Relaxed structures from a DFT study of CHCHCCHCH adsorbed on Si-terminated C49-TiSi2(021) (axes a < c < b)

They can include metastable forms and reference structures, such as a clean host or a free molecule. Learned potentials proposed many of the starting structures, and made any amorphous part.

A slab (C5H4Si60Ti30), relaxed in rev-vdW-DF2 with the first 50 atoms held:
99
Lattice="11.7086 0 0 -1.6479 11.592 0 0 0 25" pbc="T T F"
Si 1.822 2.099 6
Si 10.859 4.418 6
Si 8.188 6.736 6
Si 5.517 9.055 6
Si 2.845 11.373 6
Si 8.806 2.053 6.371
Si 6.135 4.371 6.371
Si 3.464 6.689 6.371
Si 0.793 9.008 6.371
Si 9.83 11.326 6.371
Ti 7.108 0.096 7.026
Ti 4.437 2.414 7.026
Ti 1.766 4.732 7.026
Ti -0.906 7.051 7.026
Ti 8.132 9.369 7.026
Ti 11.299 2.226 7.299
Ti 8.627 4.544 7.299
Ti 5.956 6.863 7.299
Ti 3.285 9.181 7.299
Ti 0.614 11.499 7.299
Si 9.6 0.269 7.954
Si 6.929 2.587 7.954
Si 4.258 4.906 7.954
Si 1.586 7.224 7.954
Si -1.085 9.543 7.954
Si 4.876 0.222 8.325
Si 2.205 2.541 8.325
Si -0.466 4.859 8.325
Si 8.571 7.177 8.325
Si 5.9 9.496 8.325
Si 0.732 0.844 9.162
Si 9.77 3.162 9.162
Si 7.098 5.481 9.162
Si 4.427 7.799 9.162
Si 1.756 10.117 9.162
Si 7.717 0.797 9.533
Si 5.045 3.115 9.533
Si 2.374 5.434 9.533
Si -0.297 7.752 9.533
Si 8.74 10.07 9.533
Ti 3.347 1.158 10.188
Ti 0.676 3.477 10.188
Ti 9.713 5.795 10.188
Ti 7.042 8.114 10.188
Ti 4.371 10.432 10.188
Ti 10.209 0.97 10.46
Ti 7.538 3.289 10.46
Ti 4.866 5.607 10.46
Ti 2.195 7.926 10.46
Ti -0.476 10.244 10.46
Si 5.839 1.349 11.138
Si 3.172 3.656 11.135
Si 0.5 5.972 11.134
Si 9.539 8.292 11.135
Si 6.88 10.607 11.138
Si 1.134 1.313 11.497
Si 10.18 3.635 11.523
Si 7.506 5.944 11.497
Si 4.809 8.227 11.472
Si 2.126 10.556 11.472
Si 6.049 4.236 12.329
Si 3.358 6.544 12.32
Si 0.664 8.883 12.32
Si 9.708 11.222 12.329
Si 8.722 1.955 12.361
Si 3.916 1.827 12.8
Si 1.26 4.149 12.81
Si 10.296 6.468 12.81
Si 7.624 8.771 12.8
Si 4.945 11.094 12.756
Ti 11.284 2.166 13.342
Ti 8.57 4.521 13.342
Ti 5.92 6.791 13.31
Ti 3.207 9.091 13.286
Ti 0.547 11.454 13.31
Ti 6.48 1.992 13.63
Ti 3.81 4.357 13.615
Ti 1.127 6.695 13.61
Ti 10.143 9.023 13.615
Ti 7.426 11.332 13.63
Si 5.648 9.27 14.244
Si 3.04 11.533 14.243
Si 2.114 2.453 14.355
Si -0.516 4.802 14.39
Si 8.497 7.075 14.355
Si 6.241 4.454 14.642
Si 3.565 6.786 14.634
Si 0.874 9.121 14.634
Si 9.898 11.443 14.642
Si 9.095 2.385 14.744
C 7.926 1.038 15.359
C 5.352 1.045 15.582
C 6.648 10.083 15.582
C 6.622 1.491 15.893
C 6.91 11.403 15.893
H 4.548 1.6 16.087
H 7.309 9.365 16.087
H 6.69 2.307 16.627
H 7.709 11.585 16.627

A slab (C5H4Si60Ti30), relaxed in rev-vdW-DF2 with the first 50 atoms held:
99
Lattice="11.7086 0 0 -1.6479 11.592 0 0 0 25" pbc="T T F"
Si 1.822 2.099 6
Si 10.859 4.418 6
Si 8.188 6.736 6
Si 5.517 9.055 6
Si 2.845 11.373 6
Si 8.806 2.053 6.371
Si 6.135 4.371 6.371
Si 3.464 6.689 6.371
Si 0.793 9.008 6.371
Si 9.83 11.326 6.371
Ti 7.108 0.096 7.026
Ti 4.437 2.414 7.026
Ti 1.766 4.732 7.026
Ti -0.906 7.051 7.026
Ti 8.132 9.369 7.026
Ti 11.299 2.226 7.299
Ti 8.627 4.544 7.299
Ti 5.956 6.863 7.299
Ti 3.285 9.181 7.299
Ti 0.614 11.499 7.299
Si 9.6 0.269 7.954
Si 6.929 2.587 7.954
Si 4.258 4.906 7.954
Si 1.586 7.224 7.954
Si -1.085 9.543 7.954
Si 4.876 0.222 8.325
Si 2.205 2.541 8.325
Si -0.466 4.859 8.325
Si 8.571 7.177 8.325
Si 5.9 9.496 8.325
Si 0.732 0.844 9.162
Si 9.77 3.162 9.162
Si 7.098 5.481 9.162
Si 4.427 7.799 9.162
Si 1.756 10.117 9.162
Si 7.717 0.797 9.533
Si 5.045 3.115 9.533
Si 2.374 5.434 9.533
Si -0.297 7.752 9.533
Si 8.74 10.07 9.533
Ti 3.347 1.158 10.188
Ti 0.676 3.477 10.188
Ti 9.713 5.795 10.188
Ti 7.042 8.114 10.188
Ti 4.371 10.432 10.188
Ti 10.209 0.97 10.46
Ti 7.538 3.289 10.46
Ti 4.866 5.607 10.46
Ti 2.195 7.926 10.46
Ti -0.476 10.244 10.46
Si 5.846 1.333 11.128
Si 3.176 3.638 11.107
Si 0.499 5.986 11.141
Si 9.545 8.292 11.138
Si 6.868 10.613 11.135
Si 1.145 1.311 11.507
Si 10.132 3.61 11.489
Si 7.511 5.926 11.51
Si 4.821 8.284 11.501
Si 2.173 10.58 11.502
Si 8.679 1.94 12.337
Si 3.378 6.573 12.346
Si 0.715 8.879 12.33
Si 9.733 11.2 12.312
Si 6.006 4.267 12.37
Si 1.257 4.137 12.73
Si 3.936 1.798 12.783
Si 10.308 6.46 12.833
Si 7.649 8.805 12.815
Si 4.954 11.111 12.8
Ti 11.23 2.142 13.307
Ti 5.956 6.874 13.256
Ti 0.572 11.423 13.311
Ti 8.559 4.506 13.399
Ti 3.249 9.142 13.354
Ti 6.434 2.046 13.583
Ti 3.723 4.334 13.572
Ti 1.164 6.661 13.63
Ti 10.19 9.002 13.617
Ti 7.487 11.346 13.61
Si 2.036 2.336 14.209
Si 4.796 0.105 14.349
Si -0.56 4.587 14.275
Si 8.526 7.115 14.382
Si 5.846 9.453 14.374
Si 0.908 9.101 14.644
Si 9.909 11.415 14.625
Si 8.838 2.171 14.664
Si 6.179 4.843 14.742
Si 3.903 6.921 14.694
C 2.889 5.543 15.467
C 4.82 3.898 15.585
C 0.257 5.62 15.602
C 3.494 4.321 15.906
C 1.552 5.996 15.932
H 5.085 2.925 16.023
H -0.502 6.208 16.14
H 2.902 3.682 16.571
H 1.617 6.804 16.675

A slab (C5H4Si60Ti30), relaxed in rev-vdW-DF2 with the first 50 atoms held:
99
Lattice="11.7086 0 0 -1.6479 11.592 0 0 0 25" pbc="T T F"
Si 1.822 2.099 6
Si 10.859 4.418 6
Si 8.188 6.736 6
Si 5.517 9.055 6
Si 2.845 11.373 6
Si 8.806 2.053 6.371
Si 6.135 4.371 6.371
Si 3.464 6.689 6.371
Si 0.793 9.008 6.371
Si 9.83 11.326 6.371
Ti 7.108 0.096 7.026
Ti 4.437 2.414 7.026
Ti 1.766 4.732 7.026
Ti -0.906 7.051 7.026
Ti 8.132 9.369 7.026
Ti 11.299 2.226 7.299
Ti 8.627 4.544 7.299
Ti 5.956 6.863 7.299
Ti 3.285 9.181 7.299
Ti 0.614 11.499 7.299
Si 9.6 0.269 7.954
Si 6.929 2.587 7.954
Si 4.258 4.906 7.954
Si 1.586 7.224 7.954
Si -1.085 9.543 7.954
Si 4.876 0.222 8.325
Si 2.205 2.541 8.325
Si -0.466 4.859 8.325
Si 8.571 7.177 8.325
Si 5.9 9.496 8.325
Si 0.732 0.844 9.162
Si 9.77 3.162 9.162
Si 7.098 5.481 9.162
Si 4.427 7.799 9.162
Si 1.756 10.117 9.162
Si 7.717 0.797 9.533
Si 5.045 3.115 9.533
Si 2.374 5.434 9.533
Si -0.297 7.752 9.533
Si 8.74 10.07 9.533
Ti 3.347 1.158 10.188
Ti 0.676 3.477 10.188
Ti 9.713 5.795 10.188
Ti 7.042 8.114 10.188
Ti 4.371 10.432 10.188
Ti 10.209 0.97 10.46
Ti 7.538 3.289 10.46
Ti 4.866 5.607 10.46
Ti 2.195 7.926 10.46
Ti -0.476 10.244 10.46
Si 5.83 1.348 11.114
Si 3.172 3.65 11.137
Si 0.501 5.973 11.138
Si 9.541 8.294 11.139
Si 6.886 10.612 11.136
Si 1.132 1.302 11.504
Si 10.182 3.638 11.498
Si 7.508 5.955 11.514
Si 4.797 8.219 11.467
Si 2.124 10.56 11.478
Si 8.711 1.96 12.333
Si 6.057 4.272 12.347
Si 3.364 6.519 12.339
Si 0.672 8.872 12.322
Si 9.692 11.216 12.328
Si 4.94 11.107 12.677
Si 3.919 1.783 12.793
Si 1.264 4.143 12.801
Si 10.306 6.474 12.82
Si 7.628 8.799 12.846
Ti 11.256 2.176 13.311
Ti 8.611 4.515 13.337
Ti 5.9 6.822 13.328
Ti 3.21 9.106 13.276
Ti 0.544 11.433 13.342
Ti 6.453 2.059 13.593
Ti 3.826 4.255 13.615
Ti 1.141 6.679 13.623
Ti 10.157 9.019 13.616
Ti 7.401 11.387 13.694
Si 5.622 9.295 14.22
Si 2.042 2.395 14.31
Si 3.113 11.558 14.296
Si -0.532 4.768 14.365
Si 8.53 7.112 14.394
Si 8.94 2.282 14.637
Si 0.884 9.091 14.644
Si 9.883 11.435 14.634
Si 6.352 4.71 14.735
Si 3.605 6.724 14.658
C 5.34 3.227 15.262
H 4.213 3.203 15.394
C 6.025 0.746 15.496
C 6.154 10.404 15.602
C 6.066 2.125 15.847
C 7.209 0.009 15.979
H 6.993 10.081 16.231
H 6.912 2.406 16.489
H 7.689 0.514 16.83

A slab (C5H4Si60Ti30), relaxed in rev-vdW-DF2 with the first 50 atoms held:
99
Lattice="11.7086 0 0 -1.6479 11.592 0 0 0 25" pbc="T T F"
Si 1.822 2.099 6
Si 10.859 4.418 6
Si 8.188 6.736 6
Si 5.517 9.055 6
Si 2.845 11.373 6
Si 8.806 2.053 6.371
Si 6.135 4.371 6.371
Si 3.464 6.689 6.371
Si 0.793 9.008 6.371
Si 9.83 11.326 6.371
Ti 7.108 0.096 7.026
Ti 4.437 2.414 7.026
Ti 1.766 4.732 7.026
Ti -0.906 7.051 7.026
Ti 8.132 9.369 7.026
Ti 11.299 2.226 7.299
Ti 8.627 4.544 7.299
Ti 5.956 6.863 7.299
Ti 3.285 9.181 7.299
Ti 0.614 11.499 7.299
Si 9.6 0.269 7.954
Si 6.929 2.587 7.954
Si 4.258 4.906 7.954
Si 1.586 7.224 7.954
Si -1.085 9.543 7.954
Si 4.876 0.222 8.325
Si 2.205 2.541 8.325
Si -0.466 4.859 8.325
Si 8.571 7.177 8.325
Si 5.9 9.496 8.325
Si 0.732 0.844 9.162
Si 9.77 3.162 9.162
Si 7.098 5.481 9.162
Si 4.427 7.799 9.162
Si 1.756 10.117 9.162
Si 7.717 0.797 9.533
Si 5.045 3.115 9.533
Si 2.374 5.434 9.533
Si -0.297 7.752 9.533
Si 8.74 10.07 9.533
Ti 3.347 1.158 10.188
Ti 0.676 3.477 10.188
Ti 9.713 5.795 10.188
Ti 7.042 8.114 10.188
Ti 4.371 10.432 10.188
Ti 10.209 0.97 10.46
Ti 7.538 3.289 10.46
Ti 4.866 5.607 10.46
Ti 2.195 7.926 10.46
Ti -0.476 10.244 10.46
Si 5.854 1.349 11.089
Si 3.163 3.674 11.147
Si 6.887 10.604 11.147
Si 0.513 5.963 11.155
Si 9.526 8.302 11.155
Si 1.092 1.289 11.483
Si 10.198 3.626 11.502
Si 7.497 5.97 11.502
Si 4.817 8.218 11.483
Si 2.118 10.535 11.45
Si 3.372 6.509 12.335
Si 0.655 8.849 12.312
Si 9.665 11.21 12.335
Si 8.713 1.969 12.354
Si 6.066 4.267 12.354
Si 3.942 1.807 12.651
Si 4.929 11.113 12.651
Si 10.307 6.479 12.823
Si 1.315 4.104 12.951
Si 7.573 8.835 12.952
Ti 3.203 9.082 13.249
Ti 0.527 11.405 13.249
Ti 8.615 4.53 13.278
Ti 11.267 2.17 13.381
Ti 5.905 6.823 13.381
Ti 6.451 2.037 13.592
Ti 1.139 6.681 13.631
Ti 10.149 9.024 13.631
Ti 3.894 4.251 13.713
Ti 7.355 11.409 13.712
Si 2.955 11.5 14.127
Si 2.231 2.166 14.372
Si -0.552 4.784 14.39
Si 8.509 7.082 14.39
Si 5.526 9.47 14.372
Si 3.564 6.741 14.648
Si 0.892 9.123 14.629
Si 9.867 11.433 14.648
Si 8.955 2.342 14.66
Si 6.401 4.558 14.66
C 5.485 0.924 15.405
C 3.57 2.721 15.589
C 5.886 10.873 15.589
C 6.765 0.452 15.897
C 4.837 2.125 15.897
H 3.282 3.493 16.318
H 6.691 10.697 16.318
H 7.183 1.056 16.718
H 5.376 2.623 16.718

A slab (C5H4Si60Ti30), relaxed in rev-vdW-DF2 with the first 50 atoms held:
99
Lattice="11.7086 0 0 -1.6479 11.592 0 0 0 25" pbc="T T F"
Si 1.822 2.099 6
Si 10.859 4.418 6
Si 8.188 6.736 6
Si 5.517 9.055 6
Si 2.845 11.373 6
Si 8.806 2.053 6.371
Si 6.135 4.371 6.371
Si 3.464 6.689 6.371
Si 0.793 9.008 6.371
Si 9.83 11.326 6.371
Ti 7.108 0.096 7.026
Ti 4.437 2.414 7.026
Ti 1.766 4.732 7.026
Ti -0.906 7.051 7.026
Ti 8.132 9.369 7.026
Ti 11.299 2.226 7.299
Ti 8.627 4.544 7.299
Ti 5.956 6.863 7.299
Ti 3.285 9.181 7.299
Ti 0.614 11.499 7.299
Si 9.6 0.269 7.954
Si 6.929 2.587 7.954
Si 4.258 4.906 7.954
Si 1.586 7.224 7.954
Si -1.085 9.543 7.954
Si 4.876 0.222 8.325
Si 2.205 2.541 8.325
Si -0.466 4.859 8.325
Si 8.571 7.177 8.325
Si 5.9 9.496 8.325
Si 0.732 0.844 9.162
Si 9.77 3.162 9.162
Si 7.098 5.481 9.162
Si 4.427 7.799 9.162
Si 1.756 10.117 9.162
Si 7.717 0.797 9.533
Si 5.045 3.115 9.533
Si 2.374 5.434 9.533
Si -0.297 7.752 9.533
Si 8.74 10.07 9.533
Ti 3.347 1.158 10.188
Ti 0.676 3.477 10.188
Ti 9.713 5.795 10.188
Ti 7.042 8.114 10.188
Ti 4.371 10.432 10.188
Ti 10.209 0.97 10.46
Ti 7.538 3.289 10.46
Ti 4.866 5.607 10.46
Ti 2.195 7.926 10.46
Ti -0.476 10.244 10.46
Si 5.845 1.343 11.133
Si 3.166 3.645 11.124
Si 0.492 5.966 11.124
Si 9.544 8.294 11.133
Si 6.874 10.618 11.132
Si 1.159 1.302 11.522
Si 10.163 3.65 11.522
Si 7.503 5.925 11.509
Si 4.846 8.281 11.466
Si 2.139 10.581 11.509
Si 8.696 1.955 12.322
Si 3.379 6.592 12.33
Si 9.749 11.203 12.322
Si 5.986 4.285 12.409
Si 0.729 8.848 12.409
Si 3.933 1.831 12.809
Si 1.225 4.109 12.755
Si 10.297 6.47 12.809
Si 7.661 8.818 12.8
Si 4.98 11.144 12.8
Ti 5.955 6.902 13.244
Ti 3.324 9.186 13.244
Ti 11.226 2.142 13.315
Ti 8.54 4.509 13.411
Ti 0.591 11.408 13.411
Ti 6.465 2.064 13.578
Ti 3.69 4.393 13.604
Ti 1.159 6.59 13.604
Ti 10.171 9.009 13.578
Ti 7.513 11.354 13.608
Si 2.03 2.368 14.252
Si -0.613 4.661 14.252
Si 4.832 0.168 14.366
Si 8.523 7.126 14.366
Si 5.87 9.461 14.359
Si 8.852 2.157 14.647
Si 3.878 7.166 14.647
Si 9.927 11.386 14.647
Si 6.112 4.899 14.785
Si 1.318 9.059 14.785
C 2.794 5.917 15.5
C 4.67 4.158 15.713
C 0.787 7.527 15.713
C 3.369 4.665 15.962
C 1.473 6.311 15.963
H 4.856 3.19 16.195
H -0.196 7.575 16.196
H 2.733 4.072 16.632
H 0.975 5.597 16.633
